Relaxed surfaces of Ta (Pm-3n)

Miller indices refer to the conventional cell with roughly a = 5.3 Å. A slab's termination, or an adsorbate's site, needn't be the most stable one. Unless it was free, the lattice is the bulk crystal's, which may come from another functional.

A (210) slab (Ta80), relaxed in r2SCAN:
80
Lattice="5.2893 0 0 0 23.6546 0 0 0 26.7273" pbc="T T F"
Ta 0 0.12 7.737
Ta 0 4.862 8.271
Ta 0 16.728 8.282
Ta 2.645 15.399 8.54
Ta 2.645 3.456 8.586
Ta 2.645 0.353 8.706
Ta 2.645 6.185 8.665
Ta 2.645 12.091 8.696
Ta 2.645 18.061 8.686
Ta 1.336 9.442 8.878
Ta 3.953 9.442 8.878
Ta 1.283 21.398 8.91
Ta 4.006 21.398 8.91
Ta 0 2.455 9.384
Ta 0 14.362 9.394
Ta 0 7.068 9.776
Ta 0 18.924 9.78
Ta 0 11.809 10.2
Ta 0 0.025 10.51
Ta 2.645 13.69 10.801
Ta 2.645 7.618 10.949
Ta 2.645 1.822 10.991
Ta 1.326 4.71 10.996
Ta 3.963 4.71 10.996
Ta 2.645 10.659 11.022
Ta 1.321 16.56 11.02
Ta 3.968 16.56 11.02
Ta 2.645 19.465 10.996
Ta 2.645 22.477 11.158
Ta 0 9.457 11.569
Ta 0 21.278 11.65
Ta 0 14.142 12.15
Ta 0 2.373 12.256
Ta 0 7.064 12.745
Ta 0 18.907 12.78
Ta 2.645 8.841 13.349
Ta 1.312 11.795 13.317
Ta 3.977 11.795 13.317
Ta 2.645 14.814 13.292
Ta 1.312 0.032 13.411
Ta 3.977 0.032 13.411
Ta 2.645 2.986 13.379
Ta 2.645 5.914 13.364
Ta 2.645 17.741 13.364
Ta 2.645 20.668 13.435
Ta 0 16.575 13.947
Ta 0 4.763 13.982
Ta 0 9.455 14.472
Ta 0 21.34 14.578
Ta 0 14.204 15.077
Ta 0 2.37 15.158
Ta 2.645 13.004 15.569
Ta 2.645 1.168 15.705
Ta 1.326 7.118 15.732
Ta 3.963 7.118 15.732
Ta 2.645 10.006 15.736
Ta 2.645 16.017 15.731
Ta 1.321 18.922 15.707
Ta 3.968 18.922 15.707
Ta 2.645 4.21 15.778
Ta 2.645 21.792 15.926
Ta 0 11.802 16.217
Ta 0 0.018 16.527
Ta 0 16.558 16.947
Ta 0 4.76 16.951
Ta 0 9.372 17.343
Ta 0 21.12 17.334
Ta 1.336 2.385 17.849
Ta 3.953 2.385 17.849
Ta 1.283 14.084 17.817
Ta 4.006 14.084 17.817
Ta 2.645 11.474 18.021
Ta 2.645 17.421 18.041
Ta 2.645 23.391 18.031
Ta 2.645 5.642 18.062
Ta 2.645 8.372 18.141
Ta 2.645 20.083 18.187
Ta 0 18.753 18.445
Ta 0 6.965 18.456
Ta 0 11.708 18.99

A (211) slab (Ta40), relaxed in r2SCAN:
40
Lattice="7.4802 0 0 0 9.1614 0 0 0 24.6171" pbc="T T F"
Ta 1.294 2.395 7.784
Ta 6.187 6.976 7.784
Ta 3.835 1.354 8.006
Ta 3.645 5.935 8.006
Ta 5.699 3.551 8.114
Ta 1.782 8.131 8.114
Ta 6.697 0.794 8.685
Ta 0.783 5.375 8.685
Ta 2.826 3.829 9.646
Ta 4.655 8.409 9.646
Ta 1.931 0.74 10.104
Ta 5.549 5.321 10.104
Ta 0.03 3.049 10.169
Ta 7.45 7.63 10.169
Ta 4.687 2.261 10.673
Ta 2.793 6.842 10.673
Ta 6.555 0.766 11.769
Ta 0.925 5.347 11.769
Ta 3.74 0 12.309
Ta 1.909 2.29 12.309
Ta 3.74 4.581 12.309
Ta 5.571 6.871 12.309
Ta 6.555 3.814 12.848
Ta 0.925 8.395 12.848
Ta 4.687 2.319 13.944
Ta 2.793 6.9 13.944
Ta 0.03 1.532 14.448
Ta 7.45 6.112 14.448
Ta 1.931 3.841 14.513
Ta 5.549 8.421 14.513
Ta 2.826 0.752 14.971
Ta 4.655 5.333 14.971
Ta 6.697 3.787 15.932
Ta 0.783 8.367 15.932
Ta 5.699 1.03 16.503
Ta 1.782 5.611 16.503
Ta 3.835 3.226 16.611
Ta 3.645 7.807 16.611
Ta 1.294 2.185 16.833
Ta 6.187 6.766 16.833

A (100) slab (Ta48), relaxed in r2SCAN:
48
Lattice="7.4802 0 0 0 7.4802 0 0 0 30.768" pbc="T T F"
Ta 1.87 1.87 7.567
Ta 0.017 0.017 8.633
Ta 3.723 3.723 8.633
Ta 4.538 1.08 8.983
Ta 6.682 2.66 8.983
Ta 1.08 4.538 8.983
Ta 2.66 6.682 8.983
Ta 5.61 5.61 9.948
Ta 1.87 1.87 10.16
Ta 6.568 0.945 11.354
Ta 4.653 2.795 11.354
Ta 2.795 4.653 11.354
Ta 0.945 6.568 11.354
Ta 7.464 3.757 11.491
Ta 3.757 7.464 11.491
Ta 5.61 5.61 12.664
Ta 1.87 1.87 12.78
Ta 3.749 3.749 13.999
Ta 7.471 7.471 13.999
Ta 4.675 0.935 14.12
Ta 6.545 2.806 14.12
Ta 0.935 4.675 14.12
Ta 2.806 6.545 14.12
Ta 1.87 1.87 15.412
Ta 5.61 5.61 15.356
Ta 6.546 0.935 16.648
Ta 4.675 2.805 16.648
Ta 2.805 4.675 16.648
Ta 0.935 6.546 16.648
Ta 3.731 0.009 16.769
Ta 0.009 3.731 16.769
Ta 5.61 5.61 17.988
Ta 1.87 1.87 18.104
Ta 0.016 0.016 19.277
Ta 3.724 3.724 19.277
Ta 4.685 0.913 19.414
Ta 6.535 2.828 19.414
Ta 0.913 4.685 19.414
Ta 2.828 6.535 19.414
Ta 5.61 5.61 20.608
Ta 1.87 1.87 20.82
Ta 6.4 0.798 21.785
Ta 4.82 2.942 21.785
Ta 2.942 4.82 21.785
Ta 0.798 6.4 21.785
Ta 7.463 3.757 22.135
Ta 3.757 7.463 22.135
Ta 5.61 5.61 23.201

A (210) slab (Ta40), relaxed in r2SCAN with the first 16 atoms held:
40
Lattice="5.2893 0 0 0 11.8273 0 0 0 26.1359" pbc="T T F"
Ta 0 4.731 10.998
Ta 0 9.462 11.59
Ta 0 2.365 12.181
Ta 2.645 1.183 12.772
Ta 2.645 4.14 12.772
Ta 1.322 7.096 12.772
Ta 3.967 7.096 12.772
Ta 2.645 10.053 12.772
Ta 0 0 13.364
Ta 0 4.731 13.955
Ta 0 9.462 14.546
Ta 1.322 2.365 15.138
Ta 3.967 2.365 15.138
Ta 2.645 5.322 15.138
Ta 2.645 8.279 15.138
Ta 2.645 11.236 15.138
Ta 0 0.162 7.693
Ta 2.645 10.674 7.971
Ta 2.645 1.515 8.08
Ta 2.645 7.382 8.149
Ta 1.339 4.733 8.319
Ta 3.95 4.733 8.319
Ta 0 9.633 8.827
Ta 0 2.364 9.203
Ta 0 7.099 9.666
Ta 2.645 8.971 10.261
Ta 1.322 0.018 10.431
Ta 3.967 0.018 10.431
Ta 2.645 2.91 10.391
Ta 2.645 5.949 10.473
Ta 0 7.06 15.691
Ta 0 11.81 16.369
Ta 0 4.61 16.792
Ta 1.274 9.343 17.319
Ta 4.015 9.343 17.319
Ta 2.645 0.874 17.433
Ta 2.645 3.607 17.546
Ta 2.645 6.691 17.509
Ta 0 2.18 17.858
Ta 0 6.935 18.462

A (320) slab (Ta56), relaxed in r2SCAN with the first 19 atoms held:
56
Lattice="5.2893 0 0 0 19.0709 0 0 0 25.169" pbc="T T F"
Ta 2.645 2.2 10.751
Ta 2.645 18.337 11.117
Ta 2.645 15.403 11.484
Ta 0 2.934 11.851
Ta 0 7.702 11.851
Ta 1.322 12.469 11.851
Ta 3.967 12.469 11.851
Ta 0 17.237 11.851
Ta 2.645 9.535 12.218
Ta 2.645 6.601 12.584
Ta 2.645 3.667 12.951
Ta 1.322 0.733 13.318
Ta 3.967 0.733 13.318
Ta 0 5.501 13.318
Ta 0 10.269 13.318
Ta 0 15.037 13.318
Ta 2.645 16.87 13.685
Ta 2.645 13.936 14.051
Ta 2.645 11.002 14.418
Ta 0 0.189 7.649
Ta 0 5.051 7.745
Ta 2.645 6.256 8.003
Ta 2.645 3.601 8.173
Ta 2.645 0.547 8.574
Ta 0 7.427 8.932
Ta 0 2.715 9.021
Ta 1.272 17.004 9.098
Ta 4.018 17.004 9.098
Ta 0 12.292 9.152
Ta 2.645 13.66 9.4
Ta 2.645 10.918 9.623
Ta 2.645 7.893 10.081
Ta 0 0.407 10.403
Ta 1.324 5.129 10.438
Ta 3.965 5.129 10.438
Ta 0 14.673 10.354
Ta 0 10.028 10.498
Ta 0 3.24 14.749
Ta 1.324 8.088 14.736
Ta 3.966 8.088 14.736
Ta 0 17.661 14.836
Ta 0 12.88 14.922
Ta 2.645 5.162 15.168
Ta 2.645 2.071 15.502
Ta 2.645 18.393 15.913
Ta 1.347 15.431 16.013
Ta 3.942 15.431 16.013
Ta 0 10.486 16.053
Ta 0 5.923 16.225
Ta 0 0.981 16.259
Ta 2.645 12.7 16.469
Ta 2.645 9.585 16.999
Ta 2.645 6.913 17.229
Ta 1.29 3.63 17.314
Ta 3.999 3.63 17.314
Ta 0 8.3 17.465

A (310) slab (Ta112), relaxed in r2SCAN:
112
Lattice="5.2893 0 0 0 33.4526 0 0 0 26.6084" pbc="T T F"
Ta 1.315 30.862 7.852
Ta 3.974 30.862 7.852
Ta 2.645 0.038 7.962
Ta 2.645 17.153 7.953
Ta 0 4.668 8.14
Ta 0 21.355 8.135
Ta 2.645 3.308 8.227
Ta 2.645 19.955 8.233
Ta 0 28.421 8.293
Ta 0 11.753 8.487
Ta 2.645 5.938 8.713
Ta 2.645 22.644 8.689
Ta 0 2.181 8.943
Ta 0 18.887 8.951
Ta 1.281 9.236 9.358
Ta 4.008 9.236 9.358
Ta 1.299 26.009 9.388
Ta 3.99 26.009 9.388
Ta 0 33.012 9.442
Ta 2.645 11.856 9.481
Ta 0 16.4 9.599
Ta 2.645 28.753 9.552
Ta 2.645 14.991 9.656
Ta 0 6.662 9.899
Ta 0 23.379 9.862
Ta 2.645 31.762 10.095
Ta 2.645 1.343 10.263
Ta 0 13.853 10.383
Ta 2.645 17.981 10.376
Ta 0 30.502 10.473
Ta 1.32 4.156 10.833
Ta 3.969 4.156 10.833
Ta 1.325 20.885 10.812
Ta 3.964 20.885 10.812
Ta 2.645 23.771 11.142
Ta 2.645 7.044 11.172
Ta 0 11.31 11.233
Ta 0 27.981 11.243
Ta 0 1.606 11.656
Ta 2.645 10.021 11.709
Ta 0 18.393 11.731
Ta 2.645 26.766 11.784
Ta 2.645 13.016 11.927
Ta 0 8.762 12.049
Ta 0 25.471 12.035
Ta 2.645 29.666 12.138
Ta 1.333 15.86 12.314
Ta 3.956 15.86 12.314
Ta 1.311 32.566 12.514
Ta 3.979 32.566 12.514
Ta 0 22.962 12.82
Ta 2.645 2.122 12.869
Ta 0 6.253 12.873
Ta 2.645 18.861 12.888
Ta 2.645 5.018 13.304
Ta 0 13.428 13.264
Ta 2.645 21.744 13.304
Ta 0 30.06 13.345
Ta 0 3.783 13.735
Ta 2.645 7.914 13.739
Ta 2.645 24.628 13.72
Ta 0 20.527 13.788
Ta 1.311 10.922 14.094
Ta 3.979 10.922 14.094
Ta 1.333 27.629 14.294
Ta 3.956 27.629 14.294
Ta 2.645 13.822 14.47
Ta 0 1.274 14.559
Ta 0 18.017 14.574
Ta 2.645 30.473 14.681
Ta 2.645 16.723 14.824
Ta 2.645 0.015 14.899
Ta 0 25.096 14.878
Ta 0 8.43 14.953
Ta 2.645 2.992 15.437
Ta 0 15.507 15.365
Ta 0 32.179 15.376
Ta 2.645 19.717 15.466
Ta 1.32 5.88 15.776
Ta 3.969 5.88 15.776
Ta 1.325 22.604 15.796
Ta 3.964 22.604 15.796
Ta 0 12.986 16.136
Ta 2.645 25.507 16.233
Ta 0 29.636 16.225
Ta 2.645 8.692 16.345
Ta 2.645 11.727 16.513
Ta 0 3.373 16.71
Ta 0 20.11 16.746
Ta 0 27.088 17.01
Ta 2.645 28.497 16.952
Ta 2.645 14.736 17.057
Ta 2.645 31.632 17.127
Ta 0 10.476 17.166
Ta 1.299 17.48 17.22
Ta 3.99 17.48 17.22
Ta 1.281 0.8 17.251
Ta 4.008 0.8 17.251
Ta 0 7.855 17.666
Ta 0 24.602 17.657
Ta 2.645 4.098 17.895
Ta 2.645 20.844 17.919
Ta 0 31.735 18.122
Ta 0 15.067 18.315
Ta 2.645 6.728 18.382
Ta 2.645 23.534 18.375
Ta 0 5.368 18.469
Ta 0 22.134 18.473
Ta 2.645 9.997 18.646
Ta 2.645 26.336 18.655
Ta 1.315 12.626 18.756
Ta 3.974 12.626 18.756

A (320) slab (Ta112), relaxed in r2SCAN:
112
Lattice="10.5786 0 0 0 19.0709 0 0 0 25.169" pbc="T T F"
Ta 2.645 18.472 7.692
Ta 7.934 15.003 7.976
Ta 2.645 15.367 7.953
Ta 0.004 7.837 8.336
Ta 5.285 7.837 8.336
Ta 5.297 2.983 8.449
Ta 10.571 2.983 8.449
Ta 1.34 12.631 8.419
Ta 3.949 12.631 8.419
Ta 6.593 12.565 8.445
Ta 9.275 12.565 8.445
Ta 0.279 17.56 8.412
Ta 5.01 17.56 8.412
Ta 2.645 9.195 8.577
Ta 7.934 9.171 8.588
Ta 7.934 6.449 8.828
Ta 2.645 6.462 8.815
Ta 2.645 3.42 9.29
Ta 7.934 3.402 9.348
Ta 0.011 10.249 9.507
Ta 5.279 10.249 9.507
Ta 0.007 15.106 9.542
Ta 5.282 15.106 9.542
Ta 0.002 5.573 9.739
Ta 5.287 5.573 9.739
Ta 1.3 0.753 9.878
Ta 3.989 0.753 9.878
Ta 6.618 0.752 9.922
Ta 9.25 0.752 9.922
Ta 7.934 16.882 9.874
Ta 2.645 16.911 10.066
Ta 7.934 13.945 10.461
Ta 2.645 13.991 10.462
Ta 2.645 10.944 10.643
Ta 7.934 10.914 10.648
Ta 1.322 8.027 11.031
Ta 3.967 8.027 11.031
Ta 6.609 8.023 11.038
Ta 9.259 8.023 11.038
Ta 0.015 12.855 11.086
Ta 5.274 12.855 11.086
Ta 5.303 3.315 11.177
Ta 10.565 3.315 11.177
Ta 5.317 17.587 11.159
Ta 10.551 17.587 11.159
Ta 2.645 5.169 11.417
Ta 7.934 5.175 11.43
Ta 2.645 2.278 11.953
Ta 7.934 2.251 11.986
Ta 7.934 18.349 12.222
Ta 2.645 18.404 12.276
Ta 0.005 10.603 12.477
Ta 5.284 10.603 12.477
Ta 0 5.868 12.584
Ta 5.289 5.868 12.584
Ta 1.316 15.405 12.604
Ta 3.973 15.405 12.604
Ta 6.605 15.402 12.565
Ta 9.263 15.402 12.565
Ta 5.294 1.133 12.692
Ta 10.574 1.133 12.692
Ta 7.934 12.403 12.893
Ta 2.645 12.458 12.947
Ta 2.645 9.485 13.183
Ta 7.934 9.458 13.216
Ta 2.645 6.561 13.739
Ta 7.934 6.567 13.752
Ta 0.014 8.421 13.992
Ta 5.276 8.421 13.992
Ta 0.028 13.22 14.01
Ta 5.262 13.22 14.01
Ta 1.32 3.713 14.131
Ta 3.97 3.713 14.131
Ta 6.611 3.709 14.138
Ta 9.257 3.709 14.138
Ta 5.304 17.952 14.083
Ta 10.564 17.952 14.083
Ta 2.645 0.822 14.52
Ta 7.934 0.792 14.526
Ta 7.934 16.816 14.707
Ta 2.645 16.861 14.708
Ta 7.934 13.896 15.103
Ta 1.329 10.984 15.247
Ta 3.961 10.984 15.247
Ta 6.589 10.983 15.291
Ta 9.279 10.983 15.291
Ta 2.645 13.925 15.295
Ta 5.292 6.163 15.43
Ta 10.576 6.163 15.43
Ta 5.297 15.701 15.627
Ta 10.571 15.701 15.627
Ta 5.3 1.487 15.662
Ta 10.568 1.487 15.662
Ta 2.645 8.334 15.821
Ta 7.934 8.316 15.879
Ta 2.645 5.287 16.341
Ta 7.934 5.274 16.354
Ta 7.934 2.541 16.592
Ta 2.645 2.565 16.58
Ta 0.008 8.753 16.72
Ta 5.282 8.753 16.72
Ta 1.304 18.242 16.724
Ta 3.986 18.242 16.724
Ta 6.629 18.176 16.75
Ta 9.239 18.176 16.75
Ta 5.293 3.899 16.833
Ta 10.575 3.899 16.833
Ta 5.568 13.247 16.757
Ta 10.3 13.247 16.757
Ta 7.934 15.439 17.216
Ta 2.645 15.804 17.193
Ta 7.934 12.335 17.477

A (221) slab (Ta96), relaxed in r2SCAN:
96
Lattice="11.8273 0 0 -4.7309 14.1927 0 0 0 25.4786" pbc="T T F"
Ta 1.221 0.36 7.602
Ta 3.466 2.543 7.758
Ta 6.086 13.157 7.763
Ta 8.191 0.474 8.21
Ta 5.632 7.983 8.321
Ta 2.524 4.946 8.433
Ta 5.431 4.466 8.495
Ta -0.176 4.57 8.502
Ta -2.837 11.726 8.468
Ta 3.38 11.711 8.516
Ta 0.027 11.821 8.49
Ta 8.093 8.751 8.945
Ta 10.567 1.498 9.005
Ta 5.886 1.893 9.14
Ta 3.437 0.322 9.238
Ta 8.258 3.811 9.215
Ta 0.913 7.441 9.187
Ta 3.418 9.045 9.297
Ta 6.01 10.887 9.262
Ta 1.189 2.375 9.688
Ta -1.328 9.494 9.783
Ta -1.652 6.317 9.99
Ta 7.13 6.3 9.983
Ta 1.811 13.285 10.097
Ta 4.242 6.263 10.201
Ta -4.064 13.425 10.153
Ta 4.797 13.358 10.251
Ta 3.559 3.145 10.605
Ta 1.101 10.261 10.577
Ta 8.211 1.763 10.922
Ta 10.62 3.584 10.881
Ta 1.241 5.37 10.91
Ta 5.881 8.899 11.035
Ta -1.199 12.438 10.953
Ta 8.234 10.679 11.059
Ta 5.93 3.923 11.384
Ta 3.558 10.992 11.439
Ta 5.312 0.808 11.813
Ta -0.002 7.881 11.797
Ta 8.847 7.877 11.788
Ta 2.383 0.794 11.911
Ta 11.263 0.816 11.907
Ta 2.995 7.898 11.876
Ta 8.273 4.731 12.211
Ta 5.901 11.813 12.425
Ta 1.199 3.363 12.705
Ta 5.939 6.872 12.725
Ta 1.185 12.225 12.71
Ta 3.545 5.122 12.769
Ta -1.208 10.475 12.754
Ta 3.532 13.983 12.774
Ta -1.171 5.534 13.054
Ta -3.542 12.616 13.268
Ta 10.026 2.338 13.571
Ta 7.078 2.36 13.567
Ta 1.736 9.449 13.603
Ta 4.15 2.346 13.666
Ta 4.733 9.466 13.681
Ta 7.711 9.47 13.691
Ta 1.173 6.354 14.04
Ta -1.199 13.424 14.094
Ta 8.324 6.668 14.42
Ta -1.15 8.448 14.444
Ta 5.93 4.908 14.525
Ta 1.251 1.391 14.557
Ta 3.49 11.977 14.569
Ta 5.938 13.763 14.598
Ta 5.902 0.009 14.873
Ta 3.63 7.086 14.902
Ta -0.066 3.989 15.227
Ta 8.794 3.922 15.326
Ta 0.489 11.083 15.277
Ta 2.92 4.062 15.382
Ta -2.399 11.047 15.496
Ta 6.383 11.029 15.488
Ta 6.059 7.853 15.696
Ta 8.273 0.779 15.791
Ta 6.025 2.832 16.241
Ta -1.279 6.459 16.217
Ta 1.313 8.302 16.181
Ta 3.576 1.261 16.339
Ta 3.817 9.905 16.292
Ta -3.527 13.536 16.264
Ta 10.722 1.656 16.474
Ta 8.466 8.596 16.533
Ta 4.704 5.526 16.989
Ta 1.35 5.635 16.963
Ta 7.568 5.62 17.011
Ta 2.207 12.401 17.045
Ta 4.907 12.777 16.977
Ta -0.7 12.88 16.983
Ta -0.901 9.364 17.158
Ta 1.271 2.68 17.269
Ta 5.996 0.611 17.72
Ta -1.355 4.19 17.716
Ta 8.241 2.794 17.877

A (100) slab (Ta24), relaxed in r2SCAN with the first 8 atoms held:
24
Lattice="5.2893 0 0 0 5.2893 0 0 0 29.4456" pbc="T T F"
Ta 0 2.645 12.739
Ta 0 0 14.062
Ta 2.645 1.322 14.062
Ta 2.645 3.967 14.062
Ta 0 2.645 15.384
Ta 1.322 0 16.706
Ta 3.967 0 16.706
Ta 2.645 2.645 16.706
Ta 0 2.645 7.545
Ta 0 0 8.571
Ta 2.645 1.331 8.96
Ta 2.645 3.959 8.96
Ta 0 2.645 10.078
Ta 1.315 0 11.397
Ta 3.974 0 11.397
Ta 2.645 2.645 11.466
Ta 0 2.645 18.042
Ta 0 0 19.292
Ta 2.645 1.328 19.35
Ta 2.645 3.962 19.35
Ta 0 2.645 20.773
Ta 1.371 0 21.717
Ta 3.918 0 21.717
Ta 2.645 2.645 22.033

A (310) slab (Ta56), relaxed in r2SCAN with the first 20 atoms held:
56
Lattice="5.2893 0 0 0 16.7263 0 0 0 26.1903" pbc="T T F"
Ta 0 1.673 11.213
Ta 2.645 10.036 11.213
Ta 0 8.781 11.632
Ta 2.645 12.963 11.632
Ta 1.322 15.89 12.05
Ta 3.967 15.89 12.05
Ta 2.645 2.091 12.468
Ta 0 6.272 12.468
Ta 2.645 5.018 12.886
Ta 0 13.381 12.886
Ta 0 3.763 13.304
Ta 2.645 7.945 13.304
Ta 1.322 10.872 13.722
Ta 3.967 10.872 13.722
Ta 0 1.254 14.141
Ta 2.645 13.799 14.141
Ta 2.645 0 14.559
Ta 0 8.363 14.559
Ta 2.645 2.927 14.977
Ta 0 15.472 14.977
Ta 2.645 0.388 7.569
Ta 0 4.659 7.711
Ta 2.645 3.241 7.811
Ta 0 11.841 8.111
Ta 2.645 5.935 8.28
Ta 0 2.161 8.494
Ta 1.272 9.275 8.908
Ta 4.017 9.275 8.908
Ta 2.645 11.918 9.096
Ta 0 16.39 9.225
Ta 2.645 14.987 9.34
Ta 0 6.676 9.466
Ta 2.645 1.254 9.96
Ta 0 13.879 10.063
Ta 1.323 4.176 10.383
Ta 3.966 4.176 10.383
Ta 2.645 7.058 10.736
Ta 0 11.319 10.842
Ta 1.32 5.83 15.356
Ta 3.97 5.83 15.356
Ta 0 12.943 15.766
Ta 2.645 8.651 15.943
Ta 2.645 11.685 16.144
Ta 0 3.32 16.267
Ta 2.645 14.694 16.719
Ta 0 10.422 16.775
Ta 1.293 0.737 16.874
Ta 3.997 0.737 16.874
Ta 0 7.791 17.262
Ta 2.645 4.019 17.456
Ta 0 5.293 18.04
Ta 2.645 6.653 17.96
Ta 0 15.011 17.952
Ta 2.645 9.937 18.255
Ta 1.313 12.566 18.388
Ta 3.977 12.566 18.388

A (110) slab (Ta24), relaxed in r2SCAN with the first 8 atoms held:
24
Lattice="5.2893 0 0 0 7.4802 0 0 0 25.1853" pbc="T T F"
Ta 1.322 1.87 11.19
Ta 3.967 1.87 11.19
Ta 0 4.675 12.125
Ta 2.645 6.545 12.125
Ta 0 0 13.06
Ta 2.645 3.74 13.06
Ta 2.645 0.935 13.995
Ta 0 2.805 13.995
Ta 1.322 5.61 7.827
Ta 3.967 5.61 7.827
Ta 0 0.992 8.347
Ta 2.645 2.748 8.347
Ta 2.645 0.117 9.301
Ta 0 3.623 9.301
Ta 2.645 4.644 10.257
Ta 0 6.577 10.257
Ta 1.322 5.61 14.866
Ta 3.967 5.61 14.866
Ta 0 0.766 15.777
Ta 2.645 2.974 15.777
Ta 2.645 0.09 16.792
Ta 0 3.65 16.792
Ta 2.645 4.993 17.478
Ta 0 6.228 17.478
